Relaxed surfaces of SnTi3O8 (Cmmm)

Miller indices refer to the conventional cell with roughly a = 6.5 Å, b = 6.5 Å, c = 6.0 Å. A slab's termination, or an adsorbate's site, needn't be the most stable one. Unless it was free, the lattice is the bulk crystal's, which may come from another functional.

A (100) slab (32 O, 4 Sn and 12 Ti atoms), relaxed in r2SCAN+rVV10:
48
Lattice="6.0339 0 0 0 6.5419 0 0 0 27.0643" pbc="T T F"
O 0 0 7.236
O 3.017 0 7.289
Ti 1.49 0 8.296
Ti 4.544 0 8.296
O 1.57 2.02 8.419
O 4.464 2.02 8.419
O 1.57 4.522 8.419
O 4.464 4.522 8.419
Sn 0 3.271 8.755
Ti 3.017 3.271 8.828
O 0 0 9.713
O 3.017 0 9.82
O 3.017 3.271 10.601
O 0 3.271 10.728
Ti 3.017 0 11.601
Sn 0 0 11.719
O 1.576 1.317 11.866
O 4.458 1.317 11.866
O 1.576 5.225 11.866
O 4.458 5.225 11.866
Ti 1.518 3.271 12.05
Ti 4.516 3.271 12.05
O 0 3.271 13.218
O 3.017 3.271 13.16
O 0 0 13.846
O 3.017 0 13.905
Ti 1.518 0 15.015
Ti 4.516 0 15.015
O 1.576 1.954 15.198
O 4.458 1.954 15.198
O 1.576 4.588 15.198
O 4.458 4.588 15.198
Sn 0 3.271 15.346
Ti 3.017 3.271 15.463
O 0 0 16.336
O 3.017 0 16.464
O 3.017 3.271 17.244
O 0 3.271 17.351
Ti 3.017 0 18.237
Sn 0 0 18.309
O 1.57 1.251 18.645
O 4.464 1.251 18.645
O 1.57 5.291 18.645
O 4.464 5.291 18.645
Ti 1.49 3.271 18.768
Ti 4.544 3.271 18.768
O 0 3.271 19.828
O 3.017 3.271 19.776

A (010) slab (32 O, 4 Sn and 12 Ti atoms), relaxed in r2SCAN+rVV10:
48
Lattice="6.0339 0 0 0 6.5419 0 0 0 27.1303" pbc="T T F"
O 1.583 0 7.21
O 4.451 0 7.21
Ti 3.017 0 8.243
Sn 0 0 8.427
O 3.017 2.047 8.51
O 0 2.076 8.505
O 0 4.466 8.505
O 3.017 4.495 8.51
Ti 1.538 3.271 8.831
Ti 4.495 3.271 8.831
O 1.527 0 9.871
O 4.507 0 9.871
O 1.544 3.271 10.619
O 4.489 3.271 10.619
Ti 1.536 0 11.682
Ti 4.498 0 11.682
O 0 1.239 11.896
O 3.017 1.288 11.86
O 0 5.303 11.896
O 3.017 5.254 11.86
Sn 0 3.271 12.017
Ti 3.017 3.271 12.138
O 1.589 3.271 13.271
O 4.445 3.271 13.271
O 1.589 0 13.859
O 4.445 0 13.859
Ti 3.017 0 14.992
Sn 0 0 15.113
O 0 2.032 15.234
O 0 4.51 15.234
O 3.017 1.983 15.271
O 3.017 4.559 15.271
Ti 1.536 3.271 15.448
Ti 4.498 3.271 15.448
O 1.544 0 16.511
O 4.489 0 16.511
O 1.527 3.271 17.259
O 4.507 3.271 17.259
Ti 1.538 0 18.299
Ti 4.495 0 18.299
O 0 1.195 18.625
O 3.017 1.224 18.62
O 0 5.347 18.625
O 3.017 5.318 18.62
Sn 0 3.271 18.704
Ti 3.017 3.271 18.887
O 1.583 3.271 19.92
O 4.451 3.271 19.92

A (100) slab (48 O, 6 Sn and 18 Ti atoms), relaxed in r2SCAN+rVV10 with the first 24 atoms held:
72
Lattice="6.0339 0 0 0 6.5419 0 0 0 33.6062" pbc="T T F"
O 0 0 13.937
O 3.017 0 13.892
Ti 1.538 0 15.168
Ti 4.496 0 15.168
O 1.578 1.962 15.168
O 4.455 1.962 15.168
Sn 0 3.271 15.168
Ti 3.017 3.271 15.168
O 1.578 4.58 15.168
O 4.455 4.58 15.168
O 0 0 16.398
O 3.017 0 16.443
O 0 3.271 17.208
O 3.017 3.271 17.163
Sn 0 0 18.439
Ti 3.017 0 18.439
O 1.578 1.309 18.439
O 4.455 1.309 18.439
Ti 1.538 3.271 18.439
Ti 4.496 3.271 18.439
O 1.578 5.233 18.439
O 4.455 5.233 18.439
O 0 3.271 19.669
O 3.017 3.271 19.714
O 0 0 7.335
O 3.017 0 7.374
Ti 1.496 0 8.393
Ti 4.538 0 8.393
O 1.572 2.025 8.42
O 4.462 2.025 8.42
O 1.572 4.517 8.42
O 4.462 4.517 8.42
Sn 0 3.271 8.705
Ti 3.017 3.271 8.805
O 0 0 9.813
O 3.017 0 9.903
O 3.017 3.271 10.589
O 0 3.271 10.683
Ti 3.017 0 11.726
Sn 0 0 11.845
O 1.574 1.334 11.889
O 4.46 1.334 11.889
O 1.574 5.208 11.889
O 4.46 5.208 11.889
Ti 1.514 3.271 11.969
Ti 4.52 3.271 11.969
O 0 3.271 13.133
O 3.017 3.271 13.153
O 0 0 20.473
O 3.017 0 20.454
Ti 1.514 0 21.637
Ti 4.52 0 21.637
O 1.574 1.937 21.717
O 4.46 1.937 21.717
O 1.574 4.605 21.717
O 4.46 4.605 21.717
Sn 0 3.271 21.761
Ti 3.017 3.271 21.88
O 0 0 22.923
O 3.017 0 23.017
O 3.017 3.271 23.704
O 0 3.271 23.793
Ti 3.017 0 24.801
Sn 0 0 24.901
O 1.572 1.246 25.186
O 4.462 1.246 25.186
Ti 1.496 3.271 25.214
Ti 4.538 3.271 25.214
O 1.572 5.296 25.186
O 4.462 5.296 25.186
O 3.017 3.271 26.232
O 0 3.271 26.271

A (010) slab (48 O, 6 Sn and 18 Ti atoms), relaxed in r2SCAN+rVV10 with the first 24 atoms held:
72
Lattice="6.0339 0 0 0 6.5419 0 0 0 33.6722" pbc="T T F"
O 1.578 0 13.892
O 4.455 0 13.892
Sn 0 0 15.201
Ti 3.017 0 15.201
O 0 2.04 15.201
O 3.017 1.995 15.201
Ti 1.538 3.271 15.201
Ti 4.496 3.271 15.201
O 0 4.502 15.201
O 3.017 4.547 15.201
O 1.578 0 16.509
O 4.455 0 16.509
O 1.578 3.271 17.163
O 4.455 3.271 17.163
Ti 1.538 0 18.472
Ti 4.496 0 18.472
O 0 1.231 18.472
O 3.017 1.276 18.472
Sn 0 3.271 18.472
Ti 3.017 3.271 18.472
O 0 5.311 18.472
O 3.017 5.266 18.472
O 1.578 3.271 19.78
O 4.455 3.271 19.78
O 1.577 0 7.295
O 4.457 0 7.295
Ti 3.017 0 8.32
Sn 0 0 8.532
O 0 2.08 8.511
O 3.017 2.056 8.5
O 0 4.462 8.511
O 3.017 4.486 8.5
Ti 1.54 3.271 8.794
Ti 4.494 3.271 8.794
O 1.536 0 9.953
O 4.498 0 9.953
O 1.56 3.271 10.594
O 4.474 3.271 10.594
Ti 1.533 0 11.807
Ti 4.501 0 11.807
O 0 1.251 11.919
O 3.017 1.308 11.897
Sn 0 3.271 11.944
O 3.017 5.234 11.897
O 0 5.29 11.919
Ti 3.017 3.271 12.043
O 1.576 3.271 13.219
O 4.458 3.271 13.219
O 1.576 0 20.453
O 4.458 0 20.453
Ti 3.017 0 21.629
Sn 0 0 21.729
O 0 2.02 21.753
O 3.017 1.963 21.776
O 0 4.522 21.753
O 3.017 4.579 21.776
Ti 1.533 3.271 21.865
Ti 4.501 3.271 21.865
O 1.56 0 23.078
O 4.474 0 23.078
O 1.536 3.271 23.719
O 4.498 3.271 23.719
Ti 1.54 0 24.879
Ti 4.494 0 24.879
Sn 0 3.271 25.14
O 0 1.191 25.161
O 3.017 1.215 25.173
O 3.017 5.326 25.173
O 0 5.351 25.161
Ti 3.017 3.271 25.352
O 1.577 3.271 26.377
O 4.457 3.271 26.377
